Relaxed structures: In0.3125Ga0.6875As0.75Sb0.25/In0.5625Al0.4375As0.6875Sb0.3125 on InP(001)

Each layer is strained to the substrate's lattice, and an alloy is one quasirandom cell.

A superlattice of the two layers (Al10As36Ga15In23Sb12), relaxed in r2SCAN:
96
Lattice="8.3226 0 0 0 8.3226 0 0 0 36.3494" pbc="T T T"
Ga 4.217 0.005 0.61
Ga 4.152 4.129 0.604
In 8.268 0.05 0.706
Ga 0.043 4.086 0.687
As 2.22 0.032 2.006
As 2.124 4.101 2.016
Sb 6.224 4.205 2.217
As 6.095 8.267 2.184
In 2.206 6.253 3.538
In 2.16 2.037 3.674
Ga 6.101 6.36 3.7
In 6.189 1.958 3.827
Sb 8.268 6.387 5.132
As 0.049 1.891 5.241
As 4.205 6.295 5.263
As 4.131 2.047 5.404
In 8.321 4.077 6.614
Ga 4.173 4.2 6.605
Ga 0.017 0.042 6.846
Ga 4.157 8.311 6.794
As 2.096 0.001 8.212
As 6.239 0.013 8.219
Sb 2.18 4.175 8.259
Sb 6.15 4.161 8.269
Ga 2.124 1.972 9.694
Ga 6.206 1.985 9.711
Ga 6.221 6.349 9.699
Ga 2.108 6.364 9.688
As 0.008 2.1 11.025
As 0.017 6.233 11.006
As 4.16 2.002 11.114
As 4.147 6.32 11.103
Ga 0.073 4.182 12.37
Ga 4.09 4.155 12.371
Ga 4.16 0.004 12.572
In 8.302 8.31 12.611
As 2.09 4.146 13.799
Sb 6.233 4.23 13.873
As 2.195 0.022 14.01
As 6.104 8.258 14.066
In 2.106 2.14 15.532
In 2.206 6.188 15.457
Ga 6.099 6.282 15.491
In 6.227 2.053 15.582
Sb 8.22 6.271 16.979
As 0.006 2.071 17.103
As 4.257 6.146 17.102
As 4.166 2.2 17.153
In 4.205 0.015 18.595
Al 4.21 4.166 18.588
In 8.259 0.054 18.748
In 8.248 4.123 18.696
As 2.207 4.168 19.991
As 2.118 0.024 20.141
As 6.078 4.137 20.209
As 6.178 0.042 20.359
In 2.136 2.14 21.649
In 2.188 6.214 21.603
Al 6.113 6.202 21.592
Al 6.175 2.144 21.707
As 8.241 2.228 23.076
Sb 8.226 6.138 23.133
As 4.238 2.112 23.235
As 4.261 6.214 23.198
Al 4.204 8.307 24.513
In 8.245 0.131 24.637
Al 4.119 4.176 24.623
Al 0.071 4.051 24.71
As 2.12 4.171 26.067
Sb 6.225 4.086 26.203
Sb 2.194 8.295 26.17
Sb 6.078 0.07 26.333
In 2.225 2.191 27.789
Al 6.082 2.131 27.912
In 2.112 6.118 27.881
In 6.23 6.19 27.981
Sb 8.252 2.083 29.344
As 4.237 2.218 29.475
As 0.026 6.208 29.478
As 4.153 6.115 29.564
In 4.198 0.036 30.955
Al 4.195 4.133 31.004
In 8.266 4.192 31.116
In 8.277 8.259 31.079
As 2.212 4.113 32.422
As 2.115 0.031 32.505
As 6.081 4.145 32.607
As 6.192 0.003 32.698
In 2.248 6.215 33.954
Al 6.094 6.204 33.991
In 2.104 2.098 34.086
Al 6.207 2.109 34.056
Sb 8.265 6.135 35.449
As 8.211 2.17 35.51
As 4.271 2.067 35.576
As 4.259 6.231 35.609
